Relaxed point defects in V2Mo2C3 (C2/m)

Each is one defect in a periodic cell, named by the atoms that it adds and removes. Nearby atoms may have rearranged, and its site needn't be the most stable one. Unless it was free, the lattice is the bulk crystal's, which may come from another functional.

Pd in place of one V atom (C30Mo20PdV19), relaxed in r2SCAN:
70
Lattice="-9.7549 0 -0.0154 -4.0446 7.4287 -5.1137 -4.0446 -7.4287 -5.1137" pbc="T T T"
Pd -14.153 0.003 -9.339
C -15.652 -1.53 -8.982
C -10.736 0.002 -9.013
C -15.652 1.533 -8.982
Mo -11.99 -1.519 -8.357
Mo -11.99 1.523 -8.357
Mo -7.194 0.002 -8.327
Mo -14.718 -4.457 -7.014
Mo -9.854 -2.976 -7.012
Mo -14.761 -1.515 -7.007
Mo -9.855 0.002 -7.032
Mo -14.761 1.519 -7.006
Mo -9.854 2.98 -7.012
Mo -14.718 4.461 -7.014
C -11.156 -4.467 -6.352
C -6.277 -2.974 -6.351
C -11.155 -1.484 -6.362
C -6.279 0.002 -6.358
C -11.156 1.488 -6.362
C -6.278 2.978 -6.351
C -11.156 4.471 -6.352
V -12.445 -5.954 -5.69
V -7.558 -4.42 -5.711
V -12.459 -2.965 -5.694
V -7.582 -1.477 -5.691
V -12.456 0.002 -5.694
V -7.582 1.481 -5.691
V -12.459 2.969 -5.694
V -7.558 4.424 -5.711
V -12.445 5.958 -5.689
C -8.892 -5.902 -5.135
C -4.048 -4.446 -5.115
C -8.917 -2.958 -5.122
C -13.79 -1.481 -5.132
C -8.929 0.002 -5.15
C -13.79 1.485 -5.132
C -8.916 2.961 -5.122
C -4.048 4.45 -5.115
C -8.892 5.907 -5.135
V -10.263 -4.432 -4.554
V -10.263 -1.488 -4.565
V -5.378 0.002 -4.565
V -10.263 1.492 -4.565
V -10.264 4.436 -4.553
V -5.386 -5.94 -4.549
V -5.384 -2.955 -4.536
V -5.385 2.96 -4.536
V -5.386 5.944 -4.549
C -6.67 -4.438 -3.89
C -11.562 -2.965 -3.892
C -6.676 -1.481 -3.893
C -11.555 0.002 -3.899
C -6.676 1.485 -3.892
C -11.562 2.969 -3.892
C -6.67 4.442 -3.89
Mo -7.968 0.002 -3.273
Mo -3.158 -4.419 -3.221
Mo -7.975 -2.962 -3.231
Mo -3.094 -1.485 -3.226
Mo -3.094 1.489 -3.226
Mo -7.976 2.966 -3.232
Mo -3.158 4.423 -3.221
Mo -5.823 -1.475 -1.899
Mo -10.7 0.002 -1.902
Mo -5.824 1.478 -1.899
C -7.146 0.002 -1.301
C -2.231 -1.492 -1.241
C -2.231 1.497 -1.241
V -3.545 0.002 -0.585
C -9.754 0.002 -0.02

Pd in place of one Mo atom (C30Mo19PdV20), relaxed in r2SCAN:
70
Lattice="-9.7549 0 -0.0154 -4.0446 7.4287 -5.1137 -4.0446 -7.4287 -5.1137" pbc="T T T"
V -14.305 0.002 -9.655
C -15.579 -1.49 -9.002
C -10.715 0.002 -9.002
C -15.579 1.495 -9.002
Mo -12.017 -1.487 -8.351
Mo -12.017 1.49 -8.351
Pd -7.4 0.003 -8.193
Mo -14.728 -4.449 -7.022
Mo -9.868 -2.976 -7.013
Mo -14.717 -1.475 -7.024
Mo -9.92 0.002 -6.992
Mo -14.718 1.478 -7.025
Mo -9.868 2.98 -7.013
Mo -14.728 4.453 -7.022
C -11.156 -4.461 -6.359
C -6.275 -2.95 -6.357
C -11.168 -1.488 -6.352
C -11.168 1.492 -6.352
C -6.275 2.954 -6.357
C -11.156 4.465 -6.359
C -6.265 0.002 -6.345
V -12.454 -5.958 -5.678
V -7.577 -4.449 -5.684
V -12.47 -2.961 -5.702
V -7.56 -1.479 -5.653
V -12.457 0.002 -5.689
V -7.56 1.483 -5.653
V -12.47 2.965 -5.701
V -7.578 4.454 -5.684
V -12.454 5.962 -5.678
C -8.908 -5.932 -5.127
C -4.04 -4.469 -5.106
C -8.912 -2.961 -5.127
C -4.036 -1.484 -5.103
C -8.919 0.002 -5.128
C -4.036 1.488 -5.103
C -8.912 2.965 -5.127
C -4.04 4.472 -5.106
C -8.908 5.936 -5.127
V -5.383 -5.954 -4.592
V -10.232 -4.433 -4.578
V -5.386 -2.973 -4.55
V -10.248 -1.493 -4.557
V -10.248 1.497 -4.557
V -5.386 2.976 -4.551
V -10.232 4.436 -4.578
V -5.383 5.958 -4.592
V -5.345 0.002 -4.526
C -6.681 -4.448 -3.885
C -11.556 -2.967 -3.899
C -6.672 -1.483 -3.881
C -11.558 0.002 -3.903
C -6.672 1.487 -3.881
C -11.556 2.971 -3.898
C -6.681 4.452 -3.885
Mo -3.054 -4.465 -3.238
Mo -7.98 -2.96 -3.213
Mo -3.093 -1.481 -3.22
Mo -7.989 0.002 -3.225
Mo -3.093 1.484 -3.22
Mo -7.98 2.964 -3.213
Mo -3.053 4.47 -3.239
Mo -10.706 0.002 -1.952
Mo -5.814 -1.475 -1.898
Mo -5.814 1.479 -1.898
C -2.235 -1.492 -1.243
C -7.118 0.002 -1.228
C -2.235 1.496 -1.243
V -3.548 0.002 -0.576
C -0.019 0.002 -0.008

Pd in place of one C atom (C29Mo20PdV20), relaxed in r2SCAN:
70
Lattice="-9.7549 0 -0.0154 -4.0446 7.4287 -5.1137 -4.0446 -7.4287 -5.1137" pbc="T T T"
V -14.347 0 -9.671
C -15.627 -1.453 -8.977
C -10.721 0 -8.998
C -15.627 1.453 -8.977
Mo -7.328 0 -8.468
Mo -12.021 -1.507 -8.347
Mo -12.021 1.507 -8.347
Mo -14.45 -1.819 -7.188
Mo -14.45 1.819 -7.188
Mo -14.73 -4.483 -7.03
Mo -9.88 -2.972 -7.034
Mo -9.839 0 -7.026
Mo -9.88 2.972 -7.034
Mo -14.73 4.483 -7.03
C -11.17 -4.463 -6.361
C -6.302 -2.961 -6.359
C -11.166 -1.485 -6.361
C -11.166 1.485 -6.361
C -6.302 2.961 -6.359
C -11.17 4.463 -6.361
Pd -6.036 0 -6.321
V -12.455 -5.919 -5.716
V -7.603 -4.468 -5.665
V -12.467 -2.998 -5.681
V -7.756 -1.643 -5.668
V -12.487 0 -5.662
V -7.756 1.643 -5.668
V -12.467 2.998 -5.681
V -7.603 4.468 -5.665
V -12.455 5.919 -5.716
C -8.928 -5.956 -5.121
C -4.047 -4.46 -5.105
C -8.963 -3.011 -5.096
C -4.064 -1.48 -5.137
C -8.913 0 -5.149
C -4.064 1.48 -5.137
C -8.963 3.011 -5.096
C -4.047 4.46 -5.105
C -8.928 5.956 -5.121
V -10.246 -4.442 -4.557
V -5.396 -2.936 -4.586
V -10.278 -1.496 -4.564
V -10.278 1.496 -4.564
V -5.396 2.936 -4.586
V -10.246 4.442 -4.557
V -5.398 -5.921 -4.55
V -5.398 5.921 -4.55
V -5.21 0 -4.103
C -6.681 -4.435 -3.886
C -11.57 -2.972 -3.889
C -6.702 -1.491 -3.912
C -11.558 0 -3.893
C -6.702 1.491 -3.912
C -11.57 2.972 -3.889
C -6.681 4.435 -3.886
Mo -7.981 0 -3.276
Mo -3.104 -4.491 -3.198
Mo -7.996 -2.976 -3.201
Mo -3.107 -1.466 -3.192
Mo -3.107 1.466 -3.192
Mo -7.996 2.976 -3.201
Mo -3.104 4.491 -3.198
Mo -5.798 -1.465 -1.885
Mo -10.688 0 -1.915
Mo -5.798 1.465 -1.885
C -2.258 -1.486 -1.231
C -7.127 0 -1.249
C -2.258 1.486 -1.231
V -3.54 0 -0.561
C -9.766 0 -0.081
